Relaxed structures: Fm-3m ErSb(100) on F-43m ZnS(100)

8 cells of ErSb(100) on 10 of ZnS(100), with [010] along [02-1]; the film is strained by −1.9% and −1.9% in the plane and +0.5% along its normal. The learned potential PET-MAD placed the film on the substrate, for up to three pairs of terminations. DFT then relaxed up to 6 Å on each side of the interface, with the rest of the substrate held and the rest of the film rigid, and the same atoms of each slab alone.

The interface (32 Er, 70 S, 32 Sb and 70 Zn atoms), relaxed in r2SCAN+rVV10:
204
Lattice="-3.7975 11.3925 0 -11.3925 -3.7975 0 0 0 43.2" pbc="T T F"
Zn -9.499 -1.897 7.073
Zn -5.702 1.901 7.073
Zn -9.499 5.698 7.073
Zn -1.904 5.698 7.073
Zn -5.702 9.496 7.073
S -11.607 -1.897 7.273
S -7.39 -1.896 7.269
S -11.188 1.901 7.269
S -7.809 1.901 7.273
S -3.593 1.901 7.269
S -11.607 5.699 7.273
S -7.39 5.699 7.269
S -4.012 5.698 7.273
S -7.809 9.496 7.273
S -3.593 9.496 7.269
Zn -11.395 0.003 8.66
Zn -7.597 0.001 8.66
Zn -3.8 0.003 8.66
Zn -0.002 0.001 8.66
Zn -11.394 3.799 8.66
Zn -7.597 3.801 8.66
Zn -3.799 3.799 8.66
Zn -11.395 7.598 8.66
Zn -7.597 7.596 8.66
Zn -3.8 7.598 8.66
S -9.496 -0.014 10.01
S -5.698 0.018 10.012
S -1.901 -0.015 10.01
S -13.294 3.783 10.01
S -9.496 3.815 10.012
S -5.699 3.783 10.01
S -1.901 3.815 10.012
S -13.293 7.613 10.012
S -9.496 7.58 10.01
S -5.698 7.613 10.012
Zn -9.493 -1.897 11.372
Zn -5.696 -1.899 11.35
Zn -9.493 1.899 11.35
Zn -5.696 1.901 11.372
Zn -1.898 1.899 11.35
Zn -13.291 5.696 11.35
Zn -9.493 5.698 11.372
Zn -5.696 5.696 11.35
Zn -1.898 5.698 11.372
Zn -5.696 9.496 11.372
S -11.393 -1.899 12.694
S -7.595 -1.899 12.694
S -11.393 1.899 12.694
S -7.595 1.899 12.694
S -3.797 1.899 12.694
S -11.393 5.696 12.694
S -7.595 5.696 12.694
S -3.797 5.696 12.694
S -7.595 9.494 12.694
S -3.797 9.494 12.694
Zn -11.393 0 14.036
Zn -7.595 0 14.036
Zn -3.797 0 14.036
Zn 0 0 14.036
Zn -11.393 3.798 14.036
Zn -7.595 3.798 14.036
Zn -3.797 3.797 14.036
Zn -11.393 7.595 14.036
Zn -7.595 7.595 14.036
Zn -3.797 7.595 14.036
S -9.494 0 15.379
S -5.696 0 15.379
S -1.899 0 15.379
S -13.291 3.797 15.379
S -9.494 3.798 15.379
S -5.696 3.797 15.379
S -1.899 3.797 15.379
S -13.291 7.595 15.379
S -9.494 7.595 15.379
S -5.696 7.595 15.379
Zn -9.494 -1.899 16.722
Zn -5.696 -1.899 16.722
Zn -9.494 1.899 16.722
Zn -5.696 1.899 16.722
Zn -1.899 1.899 16.722
Zn -13.291 5.696 16.722
Zn -9.494 5.696 16.722
Zn -5.696 5.696 16.722
Zn -1.899 5.696 16.722
Zn -5.696 9.494 16.722
S -11.393 -1.899 18.064
S -7.595 -1.899 18.064
S -11.393 1.899 18.064
S -7.595 1.899 18.064
S -3.797 1.899 18.064
S -11.393 5.696 18.064
S -7.595 5.696 18.064
S -3.797 5.696 18.064
S -7.595 9.494 18.064
S -3.797 9.494 18.064
Zn -11.341 -0.001 19.371
Zn -7.575 0.007 19.415
Zn -3.806 0.012 19.443
Zn 0.001 0 19.398
Zn -11.371 3.813 19.418
Zn -7.594 3.797 19.388
Zn -3.817 3.782 19.418
Zn -11.382 7.583 19.444
Zn -7.613 7.588 19.416
Zn -3.847 7.596 19.372
S -9.487 0.052 20.748
S -13.341 3.837 20.682
S -1.847 3.757 20.681
S -5.701 7.542 20.748
S -5.711 0.028 20.796
S -1.869 0.016 20.768
S -5.73 3.711 20.756
S -9.457 3.881 20.756
S -13.319 7.575 20.767
S -9.477 7.566 20.797
Zn -13.29 1.898 21.903
Zn -9.428 -1.863 22.051
Zn -5.696 -1.899 22.118
Zn -1.787 1.932 22.107
Zn -9.44 1.992 22.063
Zn -5.746 5.602 22.061
Zn -13.398 5.662 22.11
Zn -5.761 9.455 22.055
Zn -5.791 1.873 22.239
Zn -9.394 5.719 22.239
S -11.457 2.21 23.283
S -3.73 5.381 23.281
S -7.601 -1.912 23.417
S -3.73 2.069 23.418
S -11.454 5.523 23.419
S -7.59 9.508 23.42
S -11.25 -1.898 23.561
S -7.75 1.772 23.619
S -7.434 5.82 23.617
S -3.936 9.489 23.564
Zn -3.11 0.054 24.277
Zn -11.144 0.225 24.259
Zn -4.034 7.364 24.26
Zn -12.068 7.541 24.278
Zn -7.589 3.796 24.618
Er -3.105 3.771 25.55
Er -12.067 3.817 25.555
Er -10.501 -1.928 26.534
Sb -2.018 0.965 26.536
Sb -13.151 6.624 26.538
Er -4.667 9.517 26.533
Sb -5.741 2.908 26.587
Sb -9.428 4.678 26.59
Sb -7.62 -1.026 26.714
Sb -11.56 0.952 26.679
Er -8.56 1.756 26.678
Er -6.607 5.829 26.681
Sb -3.607 6.635 26.678
Sb -7.545 8.611 26.715
Er -4.859 -0.018 26.936
Er -10.307 7.603 26.936
Sb -10.468 -1.934 29.679
Er -11.428 0.925 29.75
Er -1.914 0.967 29.702
Sb -8.548 1.867 29.74
Er -5.689 2.895 29.714
Sb -12.306 3.785 29.69
Sb -2.856 3.8 29.69
Er -9.474 4.689 29.715
Sb -6.614 5.718 29.741
Er -13.25 6.617 29.703
Er -3.734 6.66 29.749
Sb -4.695 9.519 29.679
Er -7.629 -0.973 29.761
Sb -4.765 0.019 29.843
Sb -10.398 7.566 29.843
Er -7.533 8.557 29.761
Sb -7.582 -0.954 32.767
Sb -11.379 0.945 32.767
Sb -1.885 0.945 32.767
Sb -5.683 2.844 32.767
Sb -9.48 4.743 32.767
Sb -13.278 6.641 32.767
Sb -3.784 6.641 32.767
Sb -7.582 8.54 32.767
Er -10.428 -1.905 32.854
Er -4.732 -0.007 32.854
Er -8.53 1.892 32.854
Er -12.327 3.791 32.854
Er -2.833 3.791 32.854
Er -6.631 5.69 32.854
Er -10.428 7.588 32.854
Er -4.732 9.487 32.854
Er -7.583 -0.954 35.77
Er -11.38 0.945 35.77
Er -1.886 0.944 35.77
Er -5.684 2.843 35.77
Er -9.481 4.742 35.77
Er -13.279 6.641 35.77
Er -3.785 6.641 35.77
Er -7.582 8.54 35.77
Sb -10.43 -1.903 36.069
Sb -4.734 -0.004 36.069
Sb -8.532 1.895 36.069
Sb -12.329 3.793 36.069
Sb -2.835 3.793 36.069
Sb -6.633 5.692 36.069
Sb -10.43 7.591 36.069
Sb -4.734 9.49 36.069

The strained slab of Fm-3m ErSb(100) alone (32 Er and 32 Sb atoms), relaxed in r2SCAN+rVV10:
64
Lattice="-3.7975 11.3925 0 -11.3925 -3.7975 0 0 0 23.04" pbc="T T F"
Sb -7.576 -0.954 6.791
Sb -11.373 0.944 6.791
Sb -1.879 0.944 6.791
Sb -5.677 2.843 6.791
Sb -9.474 4.742 6.791
Sb -13.272 6.64 6.791
Sb -3.778 6.641 6.791
Sb -7.576 8.539 6.791
Er -10.424 -1.904 7.063
Er -4.727 -0.005 7.063
Er -8.525 1.893 7.063
Er -12.322 3.792 7.063
Er -2.829 3.792 7.063
Er -6.626 5.691 7.063
Er -10.424 7.59 7.063
Er -4.727 9.488 7.063
Er -7.574 -0.958 9.94
Er -11.372 0.941 9.94
Er -1.878 0.941 9.94
Er -5.676 2.84 9.94
Er -9.473 4.739 9.94
Er -13.271 6.637 9.94
Er -3.777 6.637 9.94
Er -7.574 8.536 9.94
Sb -10.423 -1.907 10.047
Sb -4.726 -0.008 10.047
Sb -8.524 1.891 10.047
Sb -12.322 3.79 10.047
Sb -2.828 3.789 10.047
Sb -6.625 5.688 10.047
Sb -10.423 7.587 10.047
Sb -4.726 9.486 10.047
Sb -7.574 -0.961 13.025
Sb -11.372 0.937 13.025
Sb -1.878 0.937 13.025
Sb -5.675 2.836 13.025
Sb -9.473 4.735 13.025
Sb -13.27 6.634 13.025
Sb -3.777 6.634 13.025
Sb -7.574 8.533 13.025
Er -10.421 -1.913 13.112
Er -4.724 -0.014 13.112
Er -8.522 1.884 13.112
Er -12.319 3.783 13.112
Er -2.826 3.783 13.112
Er -6.623 5.682 13.112
Er -10.421 7.581 13.112
Er -4.724 9.479 13.112
Er -7.575 -0.962 16.028
Er -11.372 0.937 16.028
Er -1.879 0.937 16.028
Er -5.676 2.836 16.028
Er -9.474 4.734 16.028
Er -13.271 6.633 16.028
Er -3.778 6.633 16.028
Er -7.575 8.532 16.028
Sb -10.423 -1.91 16.327
Sb -4.727 -0.012 16.327
Sb -8.524 1.887 16.327
Sb -12.322 3.786 16.327
Sb -2.828 3.786 16.327
Sb -6.625 5.685 16.327
Sb -10.423 7.583 16.327
Sb -4.727 9.482 16.327

The interface (32 Er, 70 S, 32 Sb and 70 Zn atoms), relaxed in r2SCAN+rVV10:
204
Lattice="-3.7975 11.3925 0 -11.3925 -3.7975 0 0 0 44.8" pbc="T T F"
S -11.397 -1.899 6.768
S -7.599 1.899 6.768
S -11.397 5.696 6.768
S -3.802 5.696 6.768
S -7.599 9.494 6.768
Zn -11.396 -3.345 8.377
Zn -11.395 -0.449 8.376
Zn -3.8 -0.449 8.376
Zn -7.599 0.452 8.377
Zn -7.597 3.349 8.376
Zn -11.396 4.25 8.377
Zn -3.801 4.25 8.377
Zn -11.395 7.146 8.376
Zn -3.8 7.146 8.376
Zn -7.599 8.047 8.377
S -9.5 0.003 9.641
S -5.699 0.003 9.639
S -1.905 0.003 9.641
S -13.297 3.801 9.641
S -9.496 3.8 9.639
S -5.702 3.801 9.641
S -1.901 3.8 9.639
S -13.294 7.598 9.639
S -9.5 7.598 9.641
S -5.699 7.598 9.639
Zn -9.471 -1.896 10.993
Zn -5.725 -1.896 10.995
Zn -13.268 1.902 10.993
Zn -9.522 1.902 10.995
Zn -5.673 1.902 10.993
Zn -1.927 1.902 10.995
Zn -13.32 5.699 10.995
Zn -9.471 5.699 10.993
Zn -5.725 5.699 10.995
Zn -5.673 9.497 10.993
S -11.395 -1.899 12.321
S -7.598 -1.898 12.35
S -11.395 1.899 12.35
S -7.598 1.899 12.321
S -3.8 1.899 12.35
S -11.395 5.696 12.321
S -7.598 5.697 12.35
S -3.8 5.696 12.321
S -7.598 9.494 12.321
S -3.8 9.494 12.35
Zn -11.393 0 13.676
Zn -7.595 0 13.676
Zn -3.797 0 13.676
Zn 0 0 13.676
Zn -11.393 3.798 13.676
Zn -7.595 3.798 13.676
Zn -3.797 3.797 13.676
Zn -11.393 7.595 13.676
Zn -7.595 7.595 13.676
Zn -3.797 7.595 13.676
S -9.494 0 15.019
S -5.696 0 15.019
S -1.899 0 15.019
S -13.291 3.797 15.019
S -9.494 3.798 15.019
S -5.696 3.797 15.019
S -1.899 3.797 15.019
S -13.291 7.595 15.019
S -9.494 7.595 15.019
S -5.696 7.595 15.019
Zn -9.494 -1.899 16.361
Zn -5.696 -1.899 16.361
Zn -9.494 1.899 16.361
Zn -5.696 1.899 16.361
Zn -1.899 1.899 16.361
Zn -13.291 5.696 16.361
Zn -9.494 5.696 16.361
Zn -5.696 5.696 16.361
Zn -1.899 5.696 16.361
Zn -5.696 9.494 16.361
S -11.393 -1.899 17.704
S -7.595 -1.899 17.704
S -11.393 1.899 17.704
S -7.595 1.899 17.704
S -3.797 1.899 17.704
S -11.393 5.696 17.704
S -7.595 5.696 17.704
S -3.797 5.696 17.704
S -7.595 9.494 17.704
S -3.797 9.494 17.704
Zn -11.393 0 19.047
Zn -7.595 0 19.047
Zn -3.797 0 19.047
Zn 0 0 19.047
Zn -11.393 3.798 19.047
Zn -7.595 3.798 19.047
Zn -3.797 3.797 19.047
Zn -11.393 7.595 19.047
Zn -7.595 7.595 19.047
Zn -3.797 7.595 19.047
S -1.899 -0.064 20.414
S -9.485 -0.018 20.379
S -5.691 -0.026 20.448
S -13.3 3.812 20.379
S -9.508 3.83 20.364
S -5.696 3.795 20.373
S -1.885 3.761 20.364
S -13.292 7.593 20.411
S -5.702 7.618 20.448
S -9.493 7.656 20.414
Zn -1.876 1.849 21.707
Zn -13.275 1.885 21.653
Zn -9.508 1.908 21.653
Zn -5.71 1.926 21.749
Zn -9.516 5.741 21.705
Zn -5.683 5.665 21.748
Zn -9.391 -1.889 21.756
Zn -13.396 5.682 21.755
Zn -9.454 9.485 21.872
Zn -5.736 9.499 21.872
S -11.331 -1.922 23.021
S -11.392 1.896 23.038
S -7.68 1.945 23.027
S -3.768 1.911 23.035
S -3.713 5.645 23.023
S -11.455 5.712 23.016
S -7.625 5.678 23.034
S -7.56 -1.87 23.267
S -3.833 9.459 23.269
S -7.595 9.489 23.404
Zn -11.613 0.004 24.305
Zn -11.168 3.788 24.303
Zn -7.972 3.786 24.4
Zn -3.423 3.804 24.397
Zn -7.363 0.113 24.48
Zn -4.23 0.149 24.496
Zn -7.166 7.435 24.5
Zn -11.738 7.49 24.45
Zn -4.037 7.474 24.477
Zn -14.838 7.692 24.455
S -5.82 1.119 25.73
S -5.573 6.461 25.729
S -1.758 3.35 25.789
S -9.637 4.253 25.788
S -13.286 7.587 26.031
Sb -9.492 0.822 28.114
Sb -13.285 2.956 28.122
Er -12.428 0.051 28.417
Er -6.623 1.764 28.444
Er -10.35 3.726 28.416
Er -4.76 5.809 28.445
Sb -11.527 -2.806 28.506
Er -8.599 -2.037 28.502
Sb -5.717 -1.117 28.463
Sb -3.879 2.891 28.458
Sb -7.505 4.681 28.457
Er -14.178 5.813 28.506
Sb -11.251 6.583 28.509
Sb -5.667 8.69 28.464
Er -2.936 0.037 28.721
Er -8.448 7.535 28.72
Er -9.498 0.91 31.433
Er -13.278 2.865 31.433
Er -11.41 -2.834 31.533
Er -5.715 -0.989 31.527
Sb -12.356 0.025 31.532
Sb -6.657 1.849 31.544
Er -3.819 2.871 31.513
Sb -10.419 3.75 31.532
Er -7.564 4.701 31.513
Sb -4.727 5.723 31.544
Er -11.366 6.61 31.534
Er -5.669 8.561 31.528
Sb -8.558 -1.932 31.557
Sb -14.218 5.708 31.558
Sb -2.876 0.012 31.658
Sb -8.508 7.56 31.657
Sb -11.388 -2.859 34.565
Sb -5.692 -0.96 34.565
Sb -9.49 0.939 34.565
Sb -13.287 2.837 34.565
Sb -3.793 2.837 34.565
Sb -7.591 4.736 34.565
Sb -11.388 6.635 34.565
Sb -5.692 8.534 34.565
Er -8.539 -1.912 34.653
Er -12.336 -0.013 34.653
Er -2.842 -0.013 34.653
Er -6.64 1.885 34.653
Er -10.438 3.784 34.653
Er -14.235 5.683 34.653
Er -4.741 5.683 34.653
Er -8.539 7.582 34.653
Er -11.389 -2.86 37.568
Er -5.693 -0.961 37.568
Er -9.491 0.938 37.568
Er -13.288 2.837 37.568
Er -3.794 2.837 37.568
Er -7.592 4.736 37.568
Er -11.389 6.634 37.568
Er -5.693 8.533 37.568
Sb -8.541 -1.909 37.868
Sb -12.338 -0.011 37.868
Sb -2.845 -0.011 37.868
Sb -6.642 1.888 37.868
Sb -10.44 3.787 37.868
Sb -14.237 5.686 37.868
Sb -4.744 5.686 37.868
Sb -8.541 7.584 37.868
